Relaxed structures: I41/amd MoB(001) on Pnna GeAsSe(001)

10 cells of MoB(001) on 2 of GeAsSe(001), with [130] along [100]; the film is strained by +3.4% and +3.4% in the plane and −2.1% along its normal. The learned potential PET-MAD placed the film on the substrate, for up to three pairs of terminations. DFT then relaxed up to 6 Å on each side of the interface, with the rest of the substrate held and the rest of the film rigid, and the same atoms of each slab alone.

The interface (32 As, 60 B, 32 Ge, 60 Mo and 32 Se atoms), relaxed in r2SCAN+rVV10:
216
Lattice="10.1823 0 0 0 10.1889 0 0 0 48" pbc="T T F"
Se 4.739 1.583 6.973
Se 9.83 1.583 6.973
Se 2.9 8.609 6.971
Se 7.992 8.609 6.971
As 2.148 4.232 7.249
As 7.239 4.232 7.249
As 0.402 5.965 7.248
As 5.493 5.965 7.248
Ge 3.823 0 8.456
Ge 8.914 0 8.456
Ge 1.03 2.556 8.647
Ge 6.122 2.556 8.647
Ge 1.521 7.64 8.649
Ge 6.612 7.64 8.649
Ge 3.821 5.096 8.852
Ge 8.912 5.096 8.852
As 2.145 0.879 10.048
As 7.237 0.879 10.048
As 0.406 9.315 10.053
As 5.497 9.315 10.053
Se 4.718 3.491 10.327
Se 9.809 3.491 10.327
Se 2.925 6.698 10.327
Se 8.016 6.698 10.327
Se 2.181 3.502 12.95
Se 7.272 3.502 12.95
Se 0.365 6.687 12.95
Se 5.456 6.687 12.95
As 4.691 0.873 13.185
As 9.783 0.873 13.185
As 2.945 9.316 13.185
As 8.037 9.316 13.185
Ge 1.273 5.094 14.436
Ge 6.364 5.094 14.436
Ge 3.595 2.547 14.612
Ge 8.687 2.547 14.612
Ge 4.041 7.642 14.612
Ge 9.133 7.642 14.612
Ge 1.273 0 14.787
Ge 6.364 0 14.787
As 4.691 4.222 16.038
As 9.783 4.222 16.038
As 2.945 5.967 16.038
As 8.037 5.967 16.038
Se 2.181 1.592 16.273
Se 7.272 1.592 16.273
Se 0.365 8.597 16.273
Se 5.456 8.597 16.273
Se 4.726 1.592 18.872
Se 9.818 1.592 18.872
Se 2.91 8.597 18.872
Se 8.002 8.597 18.872
As 2.146 4.222 19.107
As 7.237 4.222 19.107
As 0.4 5.967 19.107
As 5.491 5.967 19.107
Ge 3.818 0 20.358
Ge 8.909 0 20.358
Ge 1.05 2.547 20.533
Ge 6.141 2.547 20.533
Ge 1.496 7.642 20.533
Ge 6.587 7.642 20.533
Ge 3.818 5.094 20.709
Ge 8.909 5.094 20.709
As 2.146 0.873 21.96
As 7.237 0.873 21.96
As 0.4 9.316 21.96
As 5.491 9.316 21.96
Se 4.726 3.502 22.195
Se 9.818 3.502 22.195
Se 2.91 6.687 22.195
Se 8.002 6.687 22.195
As 9.99 0.631 24.829
As 7.878 9.57 24.817
As 4.345 1.057 24.935
As 3.179 9.148 24.944
Se 5.945 6.515 24.985
Se 10.114 6.847 24.985
Se 2.091 3.978 25.056
Se 7.471 3.049 25.152
Ge 8.037 7.466 26.2
Ge 6.435 0.762 26.301
Ge 1.099 9.292 26.38
Ge 9.496 2.399 26.534
Ge 6.001 4.454 26.483
Ge 4.393 7.696 26.524
Ge 3.131 2.45 26.557
Ge 1.306 5.693 26.59
Se 1.528 1.136 27.814
Se 5.95 8.948 27.813
As 9.926 4.428 27.982
As 7.663 5.601 27.967
Se 8.029 1.508 28.355
As 3.013 6.636 28.397
As 4.339 3.337 28.561
Se 9.521 8.504 28.578
B 2.713 2.982 30.097
B 4.747 7.057 30.145
B 7.816 8.069 30.146
B 0.713 9.097 30.096
B 6.701 0.934 30.244
B 9.831 1.984 30.218
B 5.782 3.988 30.16
B 1.652 6.044 30.177
B 3.725 10.104 30.183
B 8.813 5.008 30.256
Mo 8.763 0.018 30.435
Mo 1.712 0.967 30.424
Mo 0.58 4.018 30.437
Mo 3.706 5.069 30.4
Mo 6.861 6.009 30.414
Mo 5.724 9.069 30.425
Mo 7.762 2.946 30.547
Mo 2.706 8.072 30.508
Mo 4.742 1.921 30.585
Mo 9.864 7.03 30.626
Mo 6.793 0.909 32.421
Mo 9.836 1.939 32.404
Mo 2.708 2.979 32.358
Mo 5.749 4.014 32.391
Mo 8.808 5.008 32.422
Mo 1.707 6.008 32.388
Mo 4.741 7.044 32.377
Mo 7.793 8.077 32.377
Mo 0.647 9.118 32.364
Mo 3.714 10.095 32.401
B 1.697 0.947 33.019
B 4.747 1.95 33.028
B 7.781 2.969 33.034
B 0.658 3.983 33.026
B 3.726 5.012 33.01
B 6.783 6.039 33.024
B 9.847 7.046 33.039
B 2.697 8.069 33.013
B 5.749 9.073 33.024
B 8.811 10.108 33.023
B 5.249 0.421 34.084
B 8.305 1.447 34.086
B 1.183 2.467 34.062
B 4.227 3.482 34.056
B 7.274 4.504 34.085
B 0.17 5.516 34.084
B 3.217 6.543 34.065
B 6.266 7.556 34.059
B 9.323 8.582 34.059
B 2.184 9.593 34.064
Mo 1.176 7.561 34.745
Mo 0.164 0.419 34.757
Mo 3.213 1.45 34.752
Mo 6.26 2.471 34.758
Mo 9.319 3.477 34.762
Mo 2.203 4.495 34.751
Mo 5.248 5.521 34.755
Mo 8.306 6.55 34.756
Mo 4.227 8.573 34.756
Mo 7.288 9.584 34.762
Mo 5.249 0.427 36.507
Mo 8.304 1.446 36.507
Mo 1.176 2.465 36.507
Mo 4.231 3.484 36.507
Mo 7.286 4.503 36.507
Mo 0.158 5.522 36.507
Mo 3.213 6.541 36.507
Mo 6.267 7.56 36.507
Mo 9.322 8.578 36.507
Mo 2.194 9.597 36.507
B 0.158 0.425 37.176
B 3.212 1.444 37.176
B 6.267 2.463 37.176
B 9.322 3.482 37.176
B 2.194 4.501 37.176
B 5.249 5.52 37.176
B 8.303 6.539 37.176
B 1.176 7.558 37.176
B 4.231 8.576 37.176
B 7.285 9.595 37.176
B 1.686 0.935 38.268
B 4.741 1.953 38.268
B 7.796 2.972 38.268
B 0.668 3.991 38.268
B 3.723 5.01 38.268
B 6.778 6.029 38.268
B 9.832 7.048 38.268
B 2.705 8.067 38.268
B 5.759 9.086 38.268
B 8.814 10.104 38.268
Mo 6.779 0.935 38.852
Mo 9.833 1.954 38.852
Mo 2.706 2.973 38.852
Mo 5.76 3.992 38.852
Mo 8.815 5.01 38.852
Mo 1.687 6.029 38.852
Mo 4.742 7.048 38.852
Mo 7.797 8.067 38.852
Mo 0.669 9.086 38.852
Mo 3.724 10.105 38.852
Mo 1.689 0.937 40.726
Mo 4.743 1.956 40.726
Mo 7.798 2.974 40.726
Mo 0.67 3.993 40.726
Mo 3.725 5.012 40.726
Mo 6.78 6.031 40.726
Mo 9.834 7.05 40.726
Mo 2.707 8.069 40.726
Mo 5.761 9.088 40.726
Mo 8.816 10.107 40.726
B 6.78 0.939 41.048
B 9.835 1.958 41.048
B 2.708 2.977 41.048
B 5.762 3.996 41.048
B 8.817 5.015 41.048
B 1.689 6.034 41.048
B 4.744 7.053 41.048
B 7.799 8.071 41.048
B 0.671 9.09 41.048
B 3.726 10.109 41.048

The strained slab of I41/amd MoB(001) alone (60 B and 60 Mo atoms), relaxed in r2SCAN+rVV10:
120
Lattice="10.1823 0 0 0 10.1889 0 0 0 24" pbc="T T F"
B 6.819 0.96 6.54
B 9.874 1.979 6.54
B 2.747 2.998 6.54
B 5.801 4.017 6.54
B 8.856 5.036 6.54
B 1.728 6.055 6.54
B 4.783 7.074 6.54
B 7.838 8.092 6.54
B 0.71 9.111 6.54
B 3.765 10.13 6.54
Mo 1.728 0.96 6.921
Mo 4.783 1.979 6.921
Mo 7.838 2.998 6.921
Mo 0.71 4.017 6.921
Mo 3.765 5.036 6.921
Mo 6.819 6.055 6.921
Mo 9.874 7.074 6.921
Mo 2.747 8.092 6.921
Mo 5.801 9.111 6.921
Mo 8.856 10.13 6.921
Mo 6.819 0.96 8.757
Mo 9.874 1.979 8.757
Mo 2.747 2.998 8.757
Mo 5.801 4.016 8.757
Mo 8.856 5.035 8.757
Mo 1.728 6.054 8.757
Mo 4.783 7.073 8.757
Mo 7.838 8.092 8.757
Mo 0.71 9.111 8.757
Mo 3.765 10.13 8.757
B 1.728 0.96 9.386
B 4.783 1.979 9.386
B 7.838 2.998 9.386
B 0.71 4.017 9.386
B 3.765 5.036 9.386
B 6.82 6.054 9.386
B 9.874 7.073 9.386
B 2.747 8.092 9.386
B 5.801 9.111 9.386
B 8.856 10.13 9.386
B 5.292 0.451 10.445
B 8.347 1.469 10.445
B 1.219 2.488 10.445
B 4.274 3.507 10.445
B 7.329 4.526 10.445
B 0.201 5.545 10.445
B 3.256 6.564 10.445
B 6.31 7.583 10.445
B 9.365 8.602 10.445
B 2.237 9.62 10.445
Mo 0.201 0.45 11.114
Mo 3.256 1.469 11.114
Mo 6.31 2.488 11.114
Mo 9.365 3.507 11.114
Mo 2.237 4.526 11.114
Mo 5.292 5.545 11.114
Mo 8.347 6.564 11.114
Mo 1.219 7.583 11.114
Mo 4.274 8.601 11.114
Mo 7.329 9.62 11.114
Mo 5.292 0.451 12.872
Mo 8.347 1.47 12.872
Mo 1.219 2.489 12.872
Mo 4.274 3.507 12.872
Mo 7.329 4.526 12.872
Mo 0.201 5.545 12.872
Mo 3.256 6.564 12.872
Mo 6.31 7.583 12.872
Mo 9.365 8.602 12.872
Mo 2.237 9.621 12.872
B 0.201 0.449 13.541
B 3.255 1.468 13.541
B 6.31 2.487 13.541
B 9.365 3.506 13.541
B 2.237 4.524 13.541
B 5.292 5.543 13.541
B 8.347 6.562 13.541
B 1.219 7.581 13.541
B 4.274 8.6 13.541
B 7.328 9.619 13.541
B 1.73 0.958 14.632
B 4.784 1.977 14.632
B 7.839 2.996 14.632
B 0.711 4.015 14.632
B 3.766 5.034 14.632
B 6.821 6.052 14.632
B 9.875 7.071 14.632
B 2.748 8.09 14.632
B 5.802 9.109 14.632
B 8.857 10.128 14.632
Mo 6.822 0.958 15.217
Mo 9.876 1.977 15.217
Mo 2.749 2.996 15.217
Mo 5.803 4.015 15.217
Mo 8.858 5.034 15.217
Mo 1.731 6.053 15.217
Mo 4.785 7.072 15.217
Mo 7.84 8.091 15.217
Mo 0.712 9.109 15.217
Mo 3.767 10.128 15.217
Mo 1.732 0.96 17.09
Mo 4.786 1.979 17.09
Mo 7.841 2.998 17.09
Mo 0.714 4.017 17.09
Mo 3.768 5.035 17.09
Mo 6.823 6.054 17.09
Mo 9.877 7.073 17.09
Mo 2.75 8.092 17.09
Mo 5.805 9.111 17.09
Mo 8.859 10.13 17.09
B 6.824 0.963 17.413
B 9.878 1.982 17.413
B 2.751 3 17.413
B 5.805 4.019 17.413
B 8.86 5.038 17.413
B 1.732 6.057 17.413
B 4.787 7.076 17.413
B 7.842 8.095 17.413
B 0.714 9.114 17.413
B 3.769 10.133 17.413
